Relaxed structures: Pm-3m BaZrO3(100) on I-42m Cu2CdSiTe4(001)

2 cells of BaZrO3(100) on 1 of Cu2CdSiTe4(001), with [01-1] along [100]; the film is strained by +3.1% and +3.1% in the plane and −1.2% along its normal. The learned potential PET-MAD placed the film on the substrate, for up to three pairs of terminations. DFT then relaxed up to 6 Å on each side of the interface, with the rest of the substrate held and the rest of the film rigid, and the same atoms of each slab alone.

The interface (10 Ba, 4 Cd, 8 Cu, 30 O, 4 Si, 16 Te and 10 Zr atoms), relaxed in r2SCAN+rVV10:
82
Lattice="6.1193 0 0 0 6.1193 0 0 0 56" pbc="T T F"
Cu 3.054 0.032 6.766
Te 4.938 1.543 6.773
Te 1.202 4.6 6.77
Cd 3.054 3.055 8.31
Si 6.117 0.001 8.406
Te 1.423 1.406 9.979
Te 4.691 4.713 9.974
Cu 3.06 0 11.328
Cu 0 3.06 11.328
Te 4.465 1.655 12.683
Te 1.655 4.465 12.683
Cd 0 0 14.275
Si 3.06 3.06 14.275
Te 1.655 1.655 15.866
Te 4.465 4.465 15.866
Cu 3.06 0 17.222
Cu 0 3.06 17.222
Te 4.714 1.405 18.577
Te 1.405 4.714 18.577
Si 0 0 20.169
Cd 3.06 3.06 20.169
Te 1.405 1.405 21.76
Te 4.714 4.714 21.76
Cu 3.06 0 23.116
Cu 0 3.06 23.116
Te 4.454 1.665 24.46
Te 1.663 4.452 24.458
Cd 6.102 6.1 26.004
Si 3.047 3.048 26.075
Te 1.681 1.56 27.6
Te 4.407 4.535 27.604
Cu 6.114 3.062 28.758
O 0.01 0.022 30.736
O 0.041 3.103 30.669
Zr 1.69 1.6 30.765
O 3.077 3.084 30.841
Zr 4.636 4.751 30.762
O 3.106 0.056 30.905
O 1.46 1.613 32.729
Ba 4.705 1.647 32.666
O 4.724 4.577 32.728
Ba 1.563 4.652 32.666
O 0.046 0.052 34.824
O 3.108 0.055 34.769
Zr 1.586 1.6 34.814
O 0.049 3.115 34.845
O 3.104 3.114 34.794
Zr 4.648 4.661 34.814
O 1.579 1.588 36.859
Ba 4.639 1.588 36.859
Ba 1.579 4.647 36.859
O 4.639 4.647 36.859
O 0.049 0.058 38.931
O 3.109 0.058 38.931
Zr 1.579 1.588 38.931
O 0.049 3.118 38.931
O 3.109 3.118 38.931
Zr 4.639 4.647 38.931
O 1.579 1.588 41.002
Ba 4.639 1.588 41.002
Ba 1.579 4.647 41.002
O 4.639 4.647 41.002
O 0.049 0.058 43.074
O 3.109 0.058 43.074
Zr 1.579 1.588 43.074
O 0.049 3.118 43.074
O 3.109 3.118 43.074
Zr 4.639 4.647 43.074
O 1.575 1.583 45.129
Ba 4.647 1.592 45.094
O 4.634 4.642 45.129
Ba 1.587 4.652 45.094
O 0.049 0.055 47.232
O 3.108 0.057 47.231
O 0.048 3.116 47.231
O 3.109 3.115 47.232
Zr 1.588 1.593 47.266
Zr 4.647 4.652 47.266
Ba 4.66 1.601 49.06
Ba 1.6 4.66 49.06
O 1.56 1.572 49.269
O 4.619 4.631 49.269

The strained slab of Pm-3m BaZrO3(100) alone (10 Ba, 30 O and 10 Zr atoms), relaxed in r2SCAN+rVV10:
50
Lattice="6.1193 0 0 0 6.1193 0 0 0 32" pbc="T T F"
O 0.027 0.022 6.753
O 3.116 0.02 6.754
Zr 1.567 1.626 6.767
O 0.055 3.079 6.754
O 3.088 3.081 6.754
Zr 4.627 4.686 6.767
Ba 4.626 1.603 8.607
Ba 1.566 4.663 8.606
O 1.571 1.564 8.709
O 4.632 4.623 8.709
O 0.039 0.046 10.801
O 3.101 0.046 10.801
Zr 1.569 1.591 10.807
O 0.041 3.105 10.801
O 3.098 3.106 10.8
Zr 4.629 4.651 10.807
O 1.57 1.58 12.847
Ba 4.63 1.58 12.847
Ba 1.57 4.64 12.847
O 4.63 4.64 12.847
O 0.04 0.05 14.918
O 3.1 0.05 14.918
Zr 1.57 1.58 14.918
O 0.04 3.11 14.918
O 3.1 3.11 14.918
Zr 4.63 4.64 14.918
O 1.57 1.58 16.99
Ba 4.63 1.58 16.99
Ba 1.57 4.64 16.99
O 4.63 4.64 16.99
O 0.04 0.05 19.061
O 3.1 0.05 19.061
Zr 1.57 1.58 19.061
O 0.04 3.11 19.061
O 3.1 3.11 19.061
Zr 4.63 4.64 19.061
O 1.566 1.575 21.116
Ba 4.638 1.584 21.081
Ba 1.578 4.644 21.081
O 4.625 4.634 21.116
O 0.04 0.048 23.219
O 3.099 0.049 23.219
O 0.039 3.108 23.219
O 3.1 3.107 23.219
Zr 1.579 1.585 23.254
Zr 4.638 4.645 23.254
Ba 4.651 1.593 25.048
Ba 1.591 4.652 25.048
O 1.551 1.564 25.256
O 4.61 4.624 25.256

The interface (10 Ba, 4 Cd, 8 Cu, 30 O, 4 Si, 16 Te and 10 Zr atoms), relaxed in r2SCAN+rVV10:
82
Lattice="6.1193 0 0 0 6.1193 0 0 0 56" pbc="T T F"
Cu 3.054 0.032 6.806
Te 4.938 1.543 6.814
Te 1.202 4.6 6.81
Si 6.117 0.001 8.446
Cd 3.054 3.055 8.351
Te 1.423 1.406 10.02
Te 4.691 4.713 10.015
Cu 3.06 0 11.368
Cu 0 3.06 11.368
Te 4.465 1.655 12.724
Te 1.655 4.465 12.724
Cd 0 0 14.315
Si 3.06 3.06 14.315
Te 1.655 1.655 15.906
Te 4.465 4.465 15.906
Cu 3.06 0 17.262
Cu 0 3.06 17.262
Te 4.714 1.405 18.618
Te 1.405 4.714 18.618
Si 0 0 20.209
Cd 3.06 3.06 20.209
Te 1.405 1.405 21.8
Te 4.714 4.714 21.8
Cu 3.06 0 23.156
Cu 0 3.06 23.156
Te 4.478 1.642 24.506
Te 1.641 4.474 24.503
Si 3.052 3.054 26.07
Cd 6.118 6.116 26.132
Te 1.77 1.584 27.696
Te 4.377 4.491 27.684
Cu 0.001 3.021 28.804
O 6.107 3.108 30.697
O 2.628 5.814 30.8
Ba 2.911 3.149 30.855
Ba 0.007 6.043 30.871
O 4.437 1.478 32.637
Zr 2.953 6.097 32.733
O 1.369 1.469 32.782
Zr 6.004 3.022 32.769
O 4.462 4.541 32.755
O 1.356 4.496 32.912
O 5.887 2.927 34.837
O 2.913 6.059 34.848
Ba 2.927 3.018 34.875
Ba 5.996 6.067 34.876
O 1.371 1.459 36.903
O 4.431 1.459 36.903
Zr 5.961 2.988 36.903
O 1.371 4.518 36.903
O 4.431 4.518 36.903
Zr 2.901 6.048 36.903
Ba 2.901 2.988 38.974
O 5.961 2.988 38.974
O 2.901 6.048 38.974
Ba 5.961 6.048 38.974
O 1.371 1.459 41.046
O 4.431 1.459 41.046
Zr 5.961 2.988 41.046
O 1.371 4.518 41.046
O 4.431 4.518 41.046
Zr 2.901 6.048 41.046
Ba 2.901 2.988 43.117
O 5.961 2.988 43.117
O 2.901 6.048 43.117
Ba 5.961 6.048 43.117
O 1.37 1.453 45.166
O 4.433 1.458 45.166
Zr 5.951 2.987 45.156
O 1.374 4.518 45.166
O 4.43 4.513 45.166
Zr 2.891 6.046 45.156
O 5.967 2.985 47.258
O 2.907 6.044 47.258
Ba 2.9 2.991 47.367
Ba 5.96 6.05 47.367
O 1.375 1.453 49.215
O 4.433 1.455 49.217
Zr 5.96 2.99 49.2
O 1.374 4.514 49.217
O 4.434 4.513 49.215
Zr 2.9 6.05 49.2

The strained slab of Pm-3m BaZrO3(100) alone (10 Ba, 30 O and 10 Zr atoms), relaxed in r2SCAN+rVV10:
50
Lattice="6.1193 0 0 0 6.1193 0 0 0 32" pbc="T T F"
O 0.067 3.215 6.767
O 2.665 5.811 6.769
Ba 2.781 3.108 6.942
Ba 6.08 5.928 6.942
O 4.426 1.456 8.637
O 1.367 1.454 8.78
Zr 5.95 2.978 8.754
O 4.427 4.516 8.782
Zr 2.911 6.058 8.754
O 1.367 4.513 8.953
O 5.907 2.935 10.87
Ba 2.896 2.997 10.916
Ba 5.968 6.044 10.915
O 2.942 6.09 10.869
O 1.369 1.457 12.928
O 4.428 1.457 12.928
Zr 5.958 2.987 12.928
O 1.369 4.517 12.928
O 4.428 4.517 12.928
Zr 2.898 6.046 12.928
Ba 2.898 2.987 14.999
O 5.958 2.987 14.999
O 2.898 6.046 14.999
Ba 5.958 6.046 14.999
O 1.369 1.457 17.071
O 4.428 1.457 17.071
Zr 5.958 2.987 17.071
O 1.369 4.517 17.071
O 4.428 4.517 17.071
Zr 2.898 6.046 17.071
Ba 2.898 2.987 19.142
O 5.958 2.987 19.142
O 2.898 6.046 19.142
Ba 5.958 6.046 19.142
O 1.367 1.451 21.191
O 4.43 1.456 21.191
Zr 5.948 2.985 21.181
O 1.371 4.516 21.191
O 4.427 4.511 21.191
Zr 2.888 6.045 21.181
O 5.964 2.983 23.283
O 2.905 6.043 23.283
Ba 2.897 2.989 23.392
Ba 5.957 6.049 23.392
O 1.372 1.451 25.24
O 4.43 1.453 25.241
Zr 5.957 2.989 25.224
O 1.371 4.513 25.241
O 4.432 4.511 25.24
Zr 2.897 6.048 25.224
